Relaxed structures: amorphous Sc0.5Y0.5O1.09N0.27 on 4H-SiC

The learned potential PET-MAD made the insulator by melting and quenching. DFT then relaxed each cell, the stacks only partly.

A periodic stack with two interfaces, and hydrogen caps where the channel is cut (C120H24N14O54Sc21Si120Y21), relaxed in r2SCAN:
374
Lattice="9.2284 5.328 0 -9.2284 5.328 0 0 0 46.2746" pbc="T T T"
Si 1.535 2.613 0.005
Si 3.065 5.32 0.033
Si 4.608 2.714 0.077
Si 6.18 5.321 0.062
Si -1.543 2.674 0.342
C -0.018 1.746 0.633
C -4.623 4.416 0.586
C 1.53 4.409 0.599
C -7.69 4.458 0.579
C -1.554 4.465 0.564
C -6.15 7.086 0.622
C -3.088 7.097 0.635
C 0.002 7.098 0.574
C 3.075 7.099 0.622
C 6.147 7.106 0.649
C 4.62 4.483 0.679
C -1.547 9.744 0.662
Si 0.003 1.765 2.549
Si -7.687 4.442 2.477
Si -4.623 4.439 2.481
Si 1.54 4.438 2.492
Si 4.615 4.446 2.536
Si -1.542 4.454 2.518
Si -6.15 7.096 2.498
Si -3.079 7.099 2.507
Si 0.005 7.102 2.472
Si 3.073 7.107 2.501
Si -1.536 9.755 2.526
Si 6.144 7.104 2.556
C -1.538 0.888 3.142
C 1.538 0.888 3.142
C -6.152 3.552 3.142
C -3.076 3.552 3.142
C 0 3.552 3.142
C 3.076 3.552 3.142
C 6.152 3.552 3.142
C -4.614 6.216 3.142
C -1.538 6.216 3.142
C 1.538 6.216 3.142
C 4.614 6.216 3.142
C 0 8.88 3.142
Si -1.538 0.888 5.036
Si 1.538 0.888 5.036
Si -6.152 3.552 5.036
Si -3.076 3.552 5.036
Si 0 3.552 5.036
Si 3.076 3.552 5.036
Si 6.152 3.552 5.036
Si -4.614 6.216 5.036
Si -1.538 6.216 5.036
Si 1.538 6.216 5.036
Si 4.614 6.216 5.036
Si 0 8.88 5.036
C -3.076 1.776 5.666
C 0 1.776 5.666
C 3.076 1.776 5.666
C -7.69 4.44 5.666
C -4.614 4.44 5.666
C -1.538 4.44 5.666
C 1.538 4.44 5.666
C 4.614 4.44 5.666
C 7.69 4.44 5.666
C -3.076 7.104 5.666
C 0 7.104 5.666
C 3.076 7.104 5.666
Si -3.076 1.776 7.554
Si 0 1.776 7.554
Si 3.076 1.776 7.554
Si -7.69 4.44 7.554
Si -4.614 4.44 7.554
Si -1.538 4.44 7.554
Si 1.538 4.44 7.554
Si 4.614 4.44 7.554
Si 7.69 4.44 7.554
Si -3.076 7.104 7.554
Si 0 7.104 7.554
Si 3.076 7.104 7.554
C 0 0 8.178
C -4.614 2.664 8.178
C -1.538 2.664 8.178
C 1.538 2.664 8.178
C 4.614 2.664 8.178
C -6.152 5.328 8.178
C -3.076 5.328 8.178
C 0 5.328 8.178
C 3.076 5.328 8.178
C 6.152 5.328 8.178
C -1.538 7.992 8.178
C 1.538 7.992 8.178
Si 0 0 10.071
Si -4.614 2.664 10.071
Si -1.538 2.664 10.071
Si 1.538 2.664 10.071
Si 4.614 2.664 10.071
Si -6.152 5.328 10.071
Si -3.076 5.328 10.071
Si 0 5.328 10.071
Si 3.076 5.328 10.071
Si 6.152 5.328 10.071
Si -1.538 7.992 10.071
Si 1.538 7.992 10.071
C -3.076 1.776 10.702
C 0 1.776 10.702
C 3.076 1.776 10.702
C -7.69 4.44 10.702
C -4.614 4.44 10.702
C -1.538 4.44 10.702
C 1.538 4.44 10.702
C 4.614 4.44 10.702
C 7.69 4.44 10.702
C -3.076 7.104 10.702
C 0 7.104 10.702
C 3.076 7.104 10.702
H -3.076 1.776 11.772
H 0 1.776 11.772
H 3.076 1.776 11.772
H -7.69 4.44 11.772
H -4.614 4.44 11.772
H -1.538 4.44 11.772
H 1.538 4.44 11.772
H 4.614 4.44 11.772
H 7.69 4.44 11.772
H -3.076 7.104 11.772
H 0 7.104 11.772
H 3.076 7.104 11.772
H -3.076 1.776 15.632
H 0 1.776 15.632
H 3.076 1.776 15.632
H -7.69 4.44 15.632
H -4.614 4.44 15.632
H -1.538 4.44 15.632
H 1.538 4.44 15.632
H 4.614 4.44 15.632
H 7.69 4.44 15.632
H -3.076 7.104 15.632
H 0 7.104 15.632
H 3.076 7.104 15.632
C -3.076 1.776 16.702
C 0 1.776 16.702
C 3.076 1.776 16.702
C -7.69 4.44 16.702
C -4.614 4.44 16.702
C -1.538 4.44 16.702
C 1.538 4.44 16.702
C 4.614 4.44 16.702
C 7.69 4.44 16.702
C -3.076 7.104 16.702
C 0 7.104 16.702
C 3.076 7.104 16.702
Si 0 0 17.333
Si -4.614 2.664 17.333
Si -1.538 2.664 17.333
Si 1.538 2.664 17.333
Si 4.614 2.664 17.333
Si -6.152 5.328 17.333
Si -3.076 5.328 17.333
Si 0 5.328 17.333
Si 3.076 5.328 17.333
Si 6.152 5.328 17.333
Si -1.538 7.992 17.333
Si 1.538 7.992 17.333
C 0 0 19.227
C -4.614 2.664 19.227
C -1.538 2.664 19.227
C 1.538 2.664 19.227
C 4.614 2.664 19.227
C -6.152 5.328 19.227
C -3.076 5.328 19.227
C 0 5.328 19.227
C 3.076 5.328 19.227
C 6.152 5.328 19.227
C -1.538 7.992 19.227
C 1.538 7.992 19.227
Si -3.076 1.776 19.85
Si 0 1.776 19.85
Si 3.076 1.776 19.85
Si -7.69 4.44 19.85
Si -4.614 4.44 19.85
Si -1.538 4.44 19.85
Si 1.538 4.44 19.85
Si 4.614 4.44 19.85
Si 7.69 4.44 19.85
Si -3.076 7.104 19.85
Si 0 7.104 19.85
Si 3.076 7.104 19.85
C -3.076 1.776 21.738
C 0 1.776 21.738
C 3.076 1.776 21.738
C -7.69 4.44 21.738
C -4.614 4.44 21.738
C -1.538 4.44 21.738
C 1.538 4.44 21.738
C 4.614 4.44 21.738
C 7.69 4.44 21.738
C -3.076 7.104 21.738
C 0 7.104 21.738
C 3.076 7.104 21.738
Si -1.538 0.888 22.368
Si 1.538 0.888 22.368
Si -6.152 3.552 22.368
Si -3.076 3.552 22.368
Si 0 3.552 22.368
Si 3.076 3.552 22.368
Si 6.152 3.552 22.368
Si -4.614 6.216 22.368
Si -1.538 6.216 22.368
Si 1.538 6.216 22.368
Si 4.614 6.216 22.368
Si 0 8.88 22.368
C -1.538 0.888 24.262
C 1.538 0.888 24.262
C -6.152 3.552 24.262
C -3.076 3.552 24.262
C 0 3.552 24.262
C 3.076 3.552 24.262
C 6.152 3.552 24.262
C -4.614 6.216 24.262
C -1.538 6.216 24.262
C 1.538 6.216 24.262
C 4.614 6.216 24.262
C 0 8.88 24.262
Si -0.011 1.772 24.849
Si -6.139 7.096 24.838
Si -3.078 1.787 24.891
Si -4.617 4.437 24.93
Si -1.551 4.445 24.925
Si 1.539 4.446 24.858
Si 4.621 4.439 24.866
Si -3.069 7.107 24.917
Si -0.005 7.105 24.936
Si 3.083 7.111 24.904
Si -1.531 9.752 24.883
Si 1.541 9.762 24.906
C 4.629 4.436 26.727
C -6.128 7.097 26.726
C -1.522 9.75 26.747
C -3.066 1.788 26.766
C -0.019 1.778 26.782
C -7.689 4.45 26.781
C -4.622 4.448 26.821
C -1.556 4.449 26.828
C 1.551 4.441 26.811
C -3.068 7.117 26.818
C 3.09 7.113 26.788
C 0.013 7.098 26.853
Si 1.555 2.632 26.999
Si 6.172 5.327 27.295
Si -1.564 2.682 27.44
Si 4.609 2.673 27.381
Si 3.138 5.343 27.366
Si 1.571 8.019 27.444
Si -0.001 10.632 27.386
Si -4.599 2.676 27.466
Si -6.168 5.341 27.506
Si -3.109 5.348 27.487
Si -0.021 5.311 27.521
Si -1.523 8 27.49
O 6.2 5.28 28.921
O 4.522 2.689 29.021
O 3.194 5.252 28.993
O 9.105 5.396 29.007
O -1.553 2.601 29.102
O -3.135 5.406 29.123
N -6.223 5.575 29.148
O 4.687 7.912 29.083
O 1.639 8.112 29.073
N 0.043 5.153 29.206
O -1.53 8.063 29.161
Sc 5.974 3.555 30.123
Y 1.669 3.931 30.051
Sc 7.578 6.177 30.135
Sc -4.796 6.204 30.481
Y 3.99 6.566 30.54
Y 0.326 7.068 30.461
Y -1.805 4.402 30.589
Y -7.726 4.801 30.593
O 2.077 5.587 31.374
N 5.787 5.39 31.5
O -0.38 0.331 31.584
O 0.217 3.416 31.578
N -3.875 7.769 31.667
O -3.658 4.945 31.865
O -0.945 5.975 31.856
N -6.558 6.133 32.025
O 1.416 8.346 31.973
Y 0.814 1.765 33.022
Y 4.535 4.029 32.968
Sc 0.715 5.02 32.983
Sc 7.522 5.074 33.053
Y -2.516 6.881 33.123
Y -5.169 5.085 33.428
O 2.418 3.998 33.731
O -1.543 1.525 33.758
Sc 1.297 8.32 34.11
N -2.888 8.947 34.128
O 0.207 6.601 34.214
O -0.177 9.629 34.236
O -0.18 3.868 34.399
O -5.792 3.378 34.503
O -3.566 5.834 34.932
N 1.086 1.649 35.368
Sc -0.974 2.033 35.507
Sc 1.675 3.583 35.571
Y -1.129 5.424 35.676
Sc -1.661 9.127 35.788
Y -4.387 3.519 36.394
O 1.389 8.597 36.365
O -2.055 3.525 36.501
O 8.075 5.623 36.66
O -1.165 7.388 36.745
Y -7.944 5.336 36.871
O 3.064 3.187 37.022
N 0.663 4.925 36.999
Y -4.534 7.226 37.115
O 6.124 3.714 37.294
O -5.53 5.119 37.417
Sc 0.855 7.073 37.529
O 5.026 7.474 37.954
Sc -0.857 3.849 38.277
Sc 2.365 4.586 38.382
Y 6.608 5.873 38.361
Sc -2 7.916 38.654
O -1.765 5.525 38.784
O -1.016 1.978 38.982
N 2.325 6.62 38.956
O -7.928 5.215 39.157
O -3.866 7.192 39.29
O -0.079 7.658 39.317
Y -6.105 3.765 39.438
O 0.81 3.922 39.589
O 7.404 4.297 39.712
O 3.885 4.387 39.728
Y 0.762 1.772 40.268
Sc -3.046 5.56 40.397
Sc 0.275 5.828 40.356
Sc 0.072 9.336 40.533
O -4.441 4.25 40.663
Sc 3.397 6.084 40.668
Sc 4.511 2.985 40.988
O -1.322 5.148 41.404
N 2.097 9.078 41.627
O -0.242 0.392 41.727
N 1.722 5.82 41.8
N 2.692 2.19 41.99
O -3.573 6.75 42.023
O 4.481 7.091 42.02
O -0.587 8.05 42.118
O 5.304 4.389 42.298
Y -5.098 3.753 42.77
Sc 1.272 7.592 42.794
Y 7.456 4.373 43.142
Y 1.65 4.188 43.346
Y -7.821 5.885 43.257
Y -1.601 6.202 43.286
Sc -4.917 6.86 43.529
Sc 4.672 5.892 43.572
N -5.997 5.333 44.41
N 0.022 5.26 44.441
O 3.084 5.282 44.65
O 9.039 5.264 44.625
O -3.219 5.445 44.568
O 4.701 7.803 44.607
O -1.644 8.046 44.631
O 1.692 8.072 44.625
O 1.42 2.412 44.663
O 6.263 5.437 44.705
O 4.606 2.93 44.755
Si -6.129 5.314 46.126
Si 0.024 5.323 46.122
Si -3.137 5.343 46.209
Si 1.551 8.003 46.23
Si 4.604 7.977 46.231
Si -1.558 7.983 46.264
Si -0.042 10.605 46.255

A periodic stack with two interfaces, and hydrogen caps where the channel is cut (C120H24N14O54Sc21Si120Y21), relaxed in r2SCAN:
374
Lattice="9.2284 5.328 0 -9.2284 5.328 0 0 0 46.4348" pbc="T T T"
Si -6.197 5.257 0.046
Si 3.037 5.329 0.006
Si -1.543 8.008 0.015
Si 6.166 5.328 0.406
C -3.099 1.793 0.586
C -0.01 1.795 0.586
C -4.62 4.404 0.584
C 1.531 4.413 0.587
C -1.546 4.46 0.602
C 4.604 4.453 0.65
C -6.127 7.085 0.558
C -3.074 7.099 0.631
C -0.02 7.089 0.606
C 3.044 7.098 0.614
C 1.484 9.759 0.633
C 7.703 4.447 0.666
Si -3.082 1.788 2.542
Si 0.008 1.786 2.48
Si -4.615 4.429 2.49
Si -1.529 4.45 2.486
Si 1.527 4.436 2.477
Si -6.148 7.097 2.479
Si -3.075 7.091 2.508
Si -0.002 7.091 2.486
Si 3.065 7.108 2.496
Si 1.525 9.767 2.505
Si 4.606 4.437 2.565
Si -1.524 9.765 2.563
C -1.538 0.888 3.142
C 1.538 0.888 3.142
C -6.152 3.552 3.142
C -3.076 3.552 3.142
C 0 3.552 3.142
C 3.076 3.552 3.142
C 6.152 3.552 3.142
C -4.614 6.216 3.142
C -1.538 6.216 3.142
C 1.538 6.216 3.142
C 4.614 6.216 3.142
C 0 8.88 3.142
Si -1.538 0.888 5.036
Si 1.538 0.888 5.036
Si -6.152 3.552 5.036
Si -3.076 3.552 5.036
Si 0 3.552 5.036
Si 3.076 3.552 5.036
Si 6.152 3.552 5.036
Si -4.614 6.216 5.036
Si -1.538 6.216 5.036
Si 1.538 6.216 5.036
Si 4.614 6.216 5.036
Si 0 8.88 5.036
C -3.076 1.776 5.666
C 0 1.776 5.666
C 3.076 1.776 5.666
C -7.69 4.44 5.666
C -4.614 4.44 5.666
C -1.538 4.44 5.666
C 1.538 4.44 5.666
C 4.614 4.44 5.666
C 7.69 4.44 5.666
C -3.076 7.104 5.666
C 0 7.104 5.666
C 3.076 7.104 5.666
Si -3.076 1.776 7.554
Si 0 1.776 7.554
Si 3.076 1.776 7.554
Si -7.69 4.44 7.554
Si -4.614 4.44 7.554
Si -1.538 4.44 7.554
Si 1.538 4.44 7.554
Si 4.614 4.44 7.554
Si 7.69 4.44 7.554
Si -3.076 7.104 7.554
Si 0 7.104 7.554
Si 3.076 7.104 7.554
C 0 0 8.178
C -4.614 2.664 8.178
C -1.538 2.664 8.178
C 1.538 2.664 8.178
C 4.614 2.664 8.178
C -6.152 5.328 8.178
C -3.076 5.328 8.178
C 0 5.328 8.178
C 3.076 5.328 8.178
C 6.152 5.328 8.178
C -1.538 7.992 8.178
C 1.538 7.992 8.178
Si 0 0 10.071
Si -4.614 2.664 10.071
Si -1.538 2.664 10.071
Si 1.538 2.664 10.071
Si 4.614 2.664 10.071
Si -6.152 5.328 10.071
Si -3.076 5.328 10.071
Si 0 5.328 10.071
Si 3.076 5.328 10.071
Si 6.152 5.328 10.071
Si -1.538 7.992 10.071
Si 1.538 7.992 10.071
C -3.076 1.776 10.702
C 0 1.776 10.702
C 3.076 1.776 10.702
C -7.69 4.44 10.702
C -4.614 4.44 10.702
C -1.538 4.44 10.702
C 1.538 4.44 10.702
C 4.614 4.44 10.702
C 7.69 4.44 10.702
C -3.076 7.104 10.702
C 0 7.104 10.702
C 3.076 7.104 10.702
H -3.076 1.776 11.772
H 0 1.776 11.772
H 3.076 1.776 11.772
H -7.69 4.44 11.772
H -4.614 4.44 11.772
H -1.538 4.44 11.772
H 1.538 4.44 11.772
H 4.614 4.44 11.772
H 7.69 4.44 11.772
H -3.076 7.104 11.772
H 0 7.104 11.772
H 3.076 7.104 11.772
H -3.076 1.776 15.632
H 0 1.776 15.632
H 3.076 1.776 15.632
H -7.69 4.44 15.632
H -4.614 4.44 15.632
H -1.538 4.44 15.632
H 1.538 4.44 15.632
H 4.614 4.44 15.632
H 7.69 4.44 15.632
H -3.076 7.104 15.632
H 0 7.104 15.632
H 3.076 7.104 15.632
C -3.076 1.776 16.702
C 0 1.776 16.702
C 3.076 1.776 16.702
C -7.69 4.44 16.702
C -4.614 4.44 16.702
C -1.538 4.44 16.702
C 1.538 4.44 16.702
C 4.614 4.44 16.702
C 7.69 4.44 16.702
C -3.076 7.104 16.702
C 0 7.104 16.702
C 3.076 7.104 16.702
Si 0 0 17.333
Si -4.614 2.664 17.333
Si -1.538 2.664 17.333
Si 1.538 2.664 17.333
Si 4.614 2.664 17.333
Si -6.152 5.328 17.333
Si -3.076 5.328 17.333
Si 0 5.328 17.333
Si 3.076 5.328 17.333
Si 6.152 5.328 17.333
Si -1.538 7.992 17.333
Si 1.538 7.992 17.333
C 0 0 19.227
C -4.614 2.664 19.227
C -1.538 2.664 19.227
C 1.538 2.664 19.227
C 4.614 2.664 19.227
C -6.152 5.328 19.227
C -3.076 5.328 19.227
C 0 5.328 19.227
C 3.076 5.328 19.227
C 6.152 5.328 19.227
C -1.538 7.992 19.227
C 1.538 7.992 19.227
Si -3.076 1.776 19.85
Si 0 1.776 19.85
Si 3.076 1.776 19.85
Si -7.69 4.44 19.85
Si -4.614 4.44 19.85
Si -1.538 4.44 19.85
Si 1.538 4.44 19.85
Si 4.614 4.44 19.85
Si 7.69 4.44 19.85
Si -3.076 7.104 19.85
Si 0 7.104 19.85
Si 3.076 7.104 19.85
C -3.076 1.776 21.738
C 0 1.776 21.738
C 3.076 1.776 21.738
C -7.69 4.44 21.738
C -4.614 4.44 21.738
C -1.538 4.44 21.738
C 1.538 4.44 21.738
C 4.614 4.44 21.738
C 7.69 4.44 21.738
C -3.076 7.104 21.738
C 0 7.104 21.738
C 3.076 7.104 21.738
Si -1.538 0.888 22.369
Si 1.538 0.888 22.369
Si -6.152 3.552 22.369
Si -3.076 3.552 22.369
Si 0 3.552 22.369
Si 3.076 3.552 22.369
Si 6.152 3.552 22.369
Si -4.614 6.216 22.369
Si -1.538 6.216 22.369
Si 1.538 6.216 22.369
Si 4.614 6.216 22.369
Si 0 8.88 22.369
C -1.538 0.888 24.262
C 1.538 0.888 24.262
C -6.152 3.552 24.262
C -3.076 3.552 24.262
C 0 3.552 24.262
C 3.076 3.552 24.262
C 6.152 3.552 24.262
C -4.614 6.216 24.262
C -1.538 6.216 24.262
C 1.538 6.216 24.262
C 4.614 6.216 24.262
C 0 8.88 24.262
Si -3.061 1.777 24.825
Si -4.608 4.444 24.844
Si 0.011 1.779 24.931
Si 3.07 1.785 24.906
Si 4.607 4.422 24.913
Si -1.521 4.451 24.921
Si -3.067 7.094 24.895
Si 0.008 7.1 24.919
Si 3.062 7.099 24.856
Si -1.53 9.77 24.895
Si 1.512 9.775 24.918
Si 1.53 4.434 24.954
C -3.036 1.796 26.705
C 0.02 1.794 26.832
C -4.607 4.435 26.788
C 4.606 4.415 26.8
C -1.512 4.457 26.814
C 7.7 4.454 26.759
C -6.14 7.104 26.789
C -3.044 7.061 26.778
C 0.031 7.106 26.81
C 3.059 7.111 26.786
C 1.496 9.787 26.817
C 1.525 4.444 26.866
Si 4.633 7.958 26.989
Si -6.189 5.329 27.341
Si 6.157 5.337 27.34
Si -1.514 8.006 27.329
Si -1.502 2.696 27.397
Si -4.565 7.934 27.442
Si 1.563 2.67 27.532
Si -3.038 5.287 27.456
Si 3.064 5.325 27.483
Si 1.527 8.03 27.459
Si -0.055 0.053 27.576
Si 0.005 5.357 27.627
O -1.567 2.719 29.031
O -6.108 5.247 28.962
N 6.146 5.587 28.975
O -1.493 8.01 28.967
O -3.096 5.154 29.125
O 1.568 8.089 29.128
O 1.719 2.565 29.166
N 3.068 5.508 29.153
N -4.426 7.764 29.16
N -0.078 5.438 29.347
N 8.998 5.459 29.298
Y 4.685 4.492 30.074
Sc -6.019 6.905 30.096
Sc -2.701 6.983 30.142
Y -5.045 3.737 30.21
Sc 7.267 6.442 30.207
Y -0.103 9.01 30.346
Y 1.702 6.234 30.55
Y -1.287 4.162 30.676
O -3.218 2.965 31.234
O -2.196 8.448 31.541
N -5.435 5.474 31.575
O 5.872 5.575 31.715
O 3.788 3.216 31.828
O -2.142 5.812 31.885
N 3.152 7.863 31.932
O 1.297 5.106 32.52
O -0.437 2.424 32.6
Sc 5.015 7.162 32.59
O 0.331 9.4 32.603
Y 1.76 3.032 32.744
Sc -6.689 4.388 32.832
Sc 5.448 3.92 32.917
Sc -3.853 5.637 32.975
Sc -0.392 0.511 33.525
Y -1.175 7.753 33.454
O -7.653 6.206 33.805
O 4.434 5.307 34.038
O -3.441 7.444 33.951
O 7.272 4.496 34.162
O -5.273 4.682 34.181
O -3.039 2.342 34.262
Y 2.186 5.89 34.592
Y -1.078 3.588 34.713
O -2.718 4.997 34.714
O 1.514 3.54 34.914
O 0.116 6.642 34.974
Sc -4.294 3.555 35.443
Y 6.042 5.82 35.442
O -0.587 1.428 35.473
O 3.524 7.444 35.647
Sc 1.754 1.663 35.668
Sc -3.599 6.552 35.843
O -5.535 7.191 36.292
O -4.258 4.924 36.967
O 2.091 5.638 36.998
O -2.2 7.332 37.028
O -3.399 2.245 37.055
O -1.116 4.183 37.053
Y -0.184 6.279 37.163
O 4.936 4.88 37.258
Sc 3.857 6.693 37.488
Y 2.927 3.646 37.616
Y -0.719 1.636 37.722
N 1.481 1.824 37.865
Sc -2.849 3.843 38.214
Sc -5.558 6.024 38.227
Y -2.89 8.909 38.483
O 8.143 4.958 38.621
O 0.365 7.333 39.12
N -4.771 7.696 39.147
O -1.845 2.517 39.382
O 3.531 7.308 39.367
O -4.128 4.789 39.518
O 2.363 4.245 39.672
O -6.823 5.136 39.712
Y 0.497 9.445 40.004
Y 1.535 2.126 40.446
O 5.886 4.676 40.437
Y 1.899 6.325 40.408
Sc -5.562 3.725 40.581
Sc 4.074 3.89 40.733
Sc 7.093 6.328 40.704
Sc -4.098 6.224 40.979
O -0.104 0.633 41.206
O -2.397 6.711 41.65
O 1.942 8.29 41.553
O 3.526 2.199 41.718
O 0.717 3.317 42.043
O 3.243 5.321 42.075
N -4.876 4.621 42.314
N -2.774 1.727 42.465
Y -0.364 1.733 43.386
Sc -3.307 3.506 43.494
Y 4.823 5.81 43.5
Sc 1.581 4.383 43.619
Y -1.522 6.54 43.621
Sc 2.795 8.809 43.582
Y -5.68 6.824 43.778
N 1.626 2.546 44.578
N 0.043 5.291 44.574
N 4.487 7.849 44.57
O -3.093 5.361 44.731
O -1.711 2.77 44.789
O 4.774 2.87 44.797
O -6.279 5.079 44.843
O 3.135 5.241 44.817
O 9.059 5.423 44.76
O 1.512 7.998 44.78
O -1.601 8.174 44.855
Si 1.549 2.636 46.297
Si 0.009 5.318 46.284
Si 4.542 7.956 46.317
Si -0.022 0.029 46.361
Si -1.542 2.708 46.412
Si -3.085 5.327 46.401
Si -4.559 8.018 46.421
Si 1.488 7.979 46.398
